Relaxed structures: P4/nmm SrHBr(001) on Fd-3m Si(110)

6 cells of SrHBr(001) on 5 of Si(110), with [120] along [1-11]; the film is strained by +1.9% and −3.9% in the plane and +1.7% along its normal. The learned potential PET-MAD placed the film on the substrate, for up to three pairs of terminations. DFT then relaxed up to 6 Å on each side of the interface, with the rest of the substrate held and the rest of the film rigid, and the same atoms of each slab alone.

The interface (36 Br, 46 H, 120 Si and 36 Sr atoms), relaxed in r2SCAN+rVV10:
238
Lattice="-7.6806 5.431 0 -3.8403 -10.862 0 0 0 60.48" pbc="T T F"
H -3.832 -8.639 7.572
H -9.589 -6.282 7.572
H -5.749 -6.282 7.572
H -7.672 -3.208 7.572
H -3.832 -3.208 7.572
H -9.589 -0.851 7.572
H -5.749 -0.851 7.572
H -1.909 -0.851 7.572
H -7.672 2.223 7.572
H -3.832 2.223 7.572
Si -3.832 -9.507 8.788
Si -9.593 -5.411 8.787
Si -5.753 -5.411 8.787
Si -1.913 -5.411 8.787
Si -7.672 -4.076 8.788
Si -3.832 -4.076 8.788
Si -5.753 0.02 8.787
Si -1.913 0.02 8.787
Si -7.672 1.355 8.788
Si -3.832 1.355 8.788
Si -7.675 -8.139 10.688
Si -3.834 -8.139 10.688
Si -9.594 -6.785 10.686
Si -5.754 -6.785 10.686
Si -7.675 -2.708 10.688
Si -3.834 -2.708 10.688
Si -9.594 -1.354 10.686
Si -5.754 -1.354 10.686
Si -1.913 -1.354 10.686
Si -7.675 2.723 10.688
Si -3.836 -9.503 12.6
Si -9.598 -5.427 12.602
Si -5.758 -5.427 12.602
Si -1.918 -5.427 12.602
Si -7.677 -4.072 12.6
Si -3.836 -4.072 12.6
Si -5.758 0.004 12.602
Si -1.918 0.004 12.602
Si -7.677 1.359 12.6
Si -3.836 1.359 12.6
Si -3.84 -8.147 14.515
Si -5.76 -6.789 14.515
Si -7.681 -2.716 14.515
Si -3.84 -2.716 14.515
Si -9.601 -1.358 14.515
Si -5.76 -1.358 14.515
Si -1.92 -1.358 14.515
Si -7.681 2.716 14.515
Si -3.84 2.716 14.515
Si -5.76 4.073 14.515
Si -3.84 -9.504 16.435
Si -9.601 -5.431 16.435
Si -5.76 -5.431 16.435
Si -1.92 -5.431 16.435
Si -7.681 -4.073 16.435
Si -3.84 -4.073 16.435
Si -5.76 0 16.435
Si -1.92 0 16.435
Si -7.681 1.358 16.435
Si -3.84 1.358 16.435
Si -3.84 -8.147 18.355
Si -5.76 -6.789 18.355
Si -7.681 -2.716 18.355
Si -3.84 -2.716 18.355
Si -9.601 -1.358 18.355
Si -5.76 -1.358 18.355
Si -1.92 -1.358 18.355
Si -7.681 2.716 18.355
Si -3.84 2.715 18.355
Si -5.76 4.073 18.355
Si -3.84 -9.504 20.275
Si -9.601 -5.431 20.275
Si -5.76 -5.431 20.275
Si -1.92 -5.431 20.275
Si -7.681 -4.073 20.275
Si -3.84 -4.073 20.275
Si -5.76 0 20.275
Si -1.92 0 20.275
Si -7.681 1.358 20.275
Si -3.84 1.358 20.275
Si -3.84 -8.147 22.195
Si -5.76 -6.789 22.195
Si -7.681 -2.716 22.195
Si -3.84 -2.716 22.195
Si -9.601 -1.358 22.195
Si -5.76 -1.358 22.195
Si -1.92 -1.358 22.195
Si -7.681 2.716 22.195
Si -3.84 2.715 22.195
Si -5.76 4.073 22.195
Si -3.84 -9.504 24.116
Si -9.601 -5.431 24.116
Si -5.76 -5.431 24.116
Si -1.92 -5.431 24.116
Si -7.681 -4.073 24.116
Si -3.84 -4.073 24.116
Si -5.76 0 24.116
Si -1.92 0 24.116
Si -7.681 1.358 24.116
Si -3.84 1.358 24.116
Si -9.574 -6.797 26.026
Si -5.749 -6.798 26.035
Si -7.657 -2.707 26.031
Si -3.835 -2.714 26.045
Si -9.601 -1.391 26.022
Si -7.685 2.75 26.01
Si -3.847 -8.186 26.065
Si -5.748 -1.33 26.056
Si -1.928 -1.341 26.063
Si -3.824 2.693 26.07
Si -9.557 -5.368 27.911
Si -9.568 -0.005 27.942
Si -7.698 1.389 27.931
Si -3.857 -9.525 28.012
Si -5.768 -5.415 27.965
Si -3.813 -4.122 27.959
Si -7.634 -3.999 27.981
Si -5.751 0.101 27.961
Si -1.931 -0.071 28.056
Si -3.802 1.418 28.071
Si -5.743 -7.211 29.433
Si -9.567 -1.826 29.352
Si -5.886 -1.679 29.437
Si -5.611 3.765 29.434
Si -3.723 -2.407 29.518
Si -7.798 3.093 29.504
Si -3.805 -8.344 30.063
Si -7.687 -2.975 30.122
Si -3.791 2.517 30.216
Si -1.94 -1.079 30.253
Br -3.173 -3.888 32.786
Br -5.182 -0.248 32.82
Br -6.971 -5.647 32.901
Br -6.979 3.398 32.957
Br -5.08 -9.254 33.127
Br -8.983 -1.96 33.081
Sr -2.226 -1.139 34.082
Sr -4.119 2.484 34.101
Sr -4.134 -6.528 34.236
Sr -9.877 -4.74 34.203
Sr -6.053 -2.932 34.151
Sr -7.96 0.703 34.225
H -8.908 -6.561 35.525
H -5.081 -4.71 35.547
H -7.954 -3.84 35.535
H -1.269 -2.915 35.52
H -4.121 -2.033 35.488
H -0.278 -0.242 35.532
H -3.2 0.658 35.503
H -6.028 1.588 35.527
H -3.151 -8.357 35.58
H -6.067 -7.438 35.551
H -2.215 -5.601 35.568
H -6.985 -1.118 35.553
Sr -5.098 -9.276 36.85
Sr -7.007 -5.648 36.909
Sr -3.17 -3.816 36.928
Sr -8.922 -2.02 36.898
Sr -5.071 -0.216 36.898
Sr -6.996 3.408 36.89
Br -4.124 -6.548 38.088
Br -9.884 -4.738 38.088
Br -6.044 -2.928 38.088
Br -2.203 -1.117 38.088
Br -7.964 0.693 38.088
Br -4.124 2.503 38.088
Br -5.083 -9.264 40.309
Br -7.003 -5.643 40.309
Br -3.163 -3.833 40.309
Br -8.923 -2.023 40.309
Br -5.083 -0.212 40.309
Br -7.003 3.409 40.309
Sr -4.124 -6.549 41.501
Sr -9.884 -4.738 41.501
Sr -6.044 -2.928 41.501
Sr -2.204 -1.118 41.501
Sr -7.964 0.693 41.501
Sr -4.124 2.503 41.501
H -3.164 -8.359 42.884
H -6.045 -7.454 42.882
H -8.924 -6.549 42.884
H -2.205 -5.643 42.882
H -5.084 -4.738 42.884
H -7.966 -3.833 42.882
H -1.244 -2.928 42.884
H -4.125 -2.023 42.882
H -7.004 -1.118 42.884
H -0.285 -0.212 42.882
H -3.164 0.693 42.884
H -6.045 1.598 42.882
Sr -5.084 -9.263 44.265
Sr -7.004 -5.642 44.265
Sr -3.164 -3.832 44.265
Sr -8.924 -2.022 44.265
Sr -5.084 -0.211 44.265
Sr -7.004 3.409 44.265
Br -4.124 -6.548 45.456
Br -9.884 -4.738 45.456
Br -6.044 -2.928 45.456
Br -2.203 -1.117 45.456
Br -7.964 0.693 45.456
Br -4.124 2.503 45.456
Br -5.083 -9.264 47.678
Br -7.003 -5.643 47.678
Br -3.163 -3.833 47.678
Br -8.923 -2.023 47.678
Br -5.083 -0.212 47.678
Br -7.003 3.409 47.678
Sr -4.133 -6.545 48.882
Sr -9.893 -4.735 48.882
Sr -6.053 -2.924 48.882
Sr -2.213 -1.114 48.882
Sr -7.973 0.696 48.882
Sr -4.133 2.507 48.882
H -3.17 -8.357 50.255
H -6.045 -7.448 50.25
H -8.931 -6.546 50.255
H -2.205 -5.638 50.25
H -5.091 -4.736 50.255
H -7.966 -3.827 50.25
H -1.25 -2.926 50.255
H -4.125 -2.017 50.25
H -7.011 -1.115 50.255
H -0.285 -0.207 50.25
H -3.17 0.695 50.255
H -6.046 1.604 50.25
Sr -5.084 -9.257 51.609
Sr -7.004 -5.636 51.609
Sr -3.164 -3.826 51.609
Sr -8.924 -2.016 51.609
Sr -5.084 -0.205 51.609
Sr -7.004 3.415 51.609
Br -4.123 -6.541 52.916
Br -9.884 -4.731 52.916
Br -6.043 -2.921 52.916
Br -2.203 -1.11 52.916
Br -7.963 0.7 52.916
Br -4.123 2.51 52.916

The strained slab of P4/nmm SrHBr(001) alone (36 Br, 36 H and 36 Sr atoms), relaxed in r2SCAN+rVV10:
108
Lattice="-7.6806 5.431 0 -3.8403 -10.862 0 0 0 33.6" pbc="T T F"
Br -5.055 -9.258 6.799
Br -6.976 -5.637 6.799
Br -3.136 -3.827 6.798
Br -8.896 -2.017 6.798
Br -5.056 -0.206 6.798
Br -6.976 3.414 6.798
Sr -4.096 -6.542 8.078
Sr -9.857 -4.731 8.077
Sr -6.016 -2.921 8.079
Sr -2.176 -1.111 8.078
Sr -7.936 0.7 8.078
Sr -4.097 2.51 8.079
H -3.136 -8.353 9.445
H -6.017 -7.449 9.44
H -8.897 -6.543 9.446
H -2.176 -5.638 9.44
H -5.056 -4.732 9.445
H -7.937 -3.827 9.44
H -1.216 -2.922 9.445
H -4.097 -2.017 9.44
H -6.977 -1.112 9.446
H -0.256 -0.207 9.44
H -3.137 0.698 9.445
H -6.017 1.603 9.44
Sr -5.056 -9.259 10.811
Sr -6.977 -5.638 10.813
Sr -3.136 -3.828 10.813
Sr -8.897 -2.018 10.813
Sr -5.056 -0.208 10.814
Sr -6.977 3.413 10.814
Br -4.096 -6.545 12.004
Br -9.856 -4.734 12.004
Br -6.016 -2.924 12.004
Br -2.176 -1.114 12.004
Br -7.936 0.697 12.004
Br -4.096 2.507 12.004
Br -5.055 -9.26 14.226
Br -6.976 -5.639 14.226
Br -3.135 -3.829 14.226
Br -8.896 -2.019 14.226
Br -5.055 -0.208 14.226
Br -6.976 3.412 14.226
Sr -4.096 -6.545 15.417
Sr -9.857 -4.734 15.417
Sr -6.016 -2.924 15.417
Sr -2.176 -1.114 15.417
Sr -7.937 0.697 15.417
Sr -4.096 2.507 15.417
H -3.136 -8.355 16.8
H -6.018 -7.45 16.799
H -8.897 -6.545 16.8
H -2.177 -5.639 16.799
H -5.056 -4.735 16.8
H -7.938 -3.829 16.799
H -1.216 -2.924 16.8
H -4.098 -2.019 16.799
H -6.977 -1.114 16.8
H -0.257 -0.208 16.799
H -3.136 0.696 16.8
H -6.018 1.602 16.799
Sr -5.056 -9.259 18.181
Sr -6.977 -5.639 18.181
Sr -3.136 -3.828 18.181
Sr -8.897 -2.018 18.181
Sr -5.056 -0.208 18.181
Sr -6.977 3.413 18.181
Br -4.096 -6.545 19.372
Br -9.856 -4.734 19.372
Br -6.016 -2.924 19.372
Br -2.176 -1.114 19.372
Br -7.936 0.697 19.372
Br -4.096 2.507 19.372
Br -5.055 -9.26 21.594
Br -6.976 -5.639 21.594
Br -3.135 -3.829 21.594
Br -8.896 -2.019 21.594
Br -5.055 -0.208 21.594
Br -6.976 3.412 21.594
Sr -4.105 -6.541 22.798
Sr -9.866 -4.731 22.798
Sr -6.025 -2.921 22.798
Sr -2.185 -1.11 22.798
Sr -7.945 0.7 22.798
Sr -4.105 2.51 22.798
H -3.143 -8.353 24.172
H -6.018 -7.444 24.166
H -8.903 -6.542 24.172
H -2.177 -5.634 24.166
H -5.063 -4.732 24.172
H -7.938 -3.823 24.166
H -1.223 -2.922 24.172
H -4.098 -2.013 24.166
H -6.983 -1.111 24.172
H -0.257 -0.203 24.166
H -3.143 0.699 24.172
H -6.018 1.608 24.166
Sr -5.056 -9.253 25.526
Sr -6.976 -5.632 25.526
Sr -3.136 -3.822 25.526
Sr -8.896 -2.012 25.526
Sr -5.056 -0.201 25.526
Sr -6.976 3.419 25.526
Br -4.096 -6.538 26.832
Br -9.856 -4.727 26.832
Br -6.016 -2.917 26.832
Br -2.175 -1.107 26.832
Br -7.936 0.704 26.832
Br -4.096 2.514 26.832
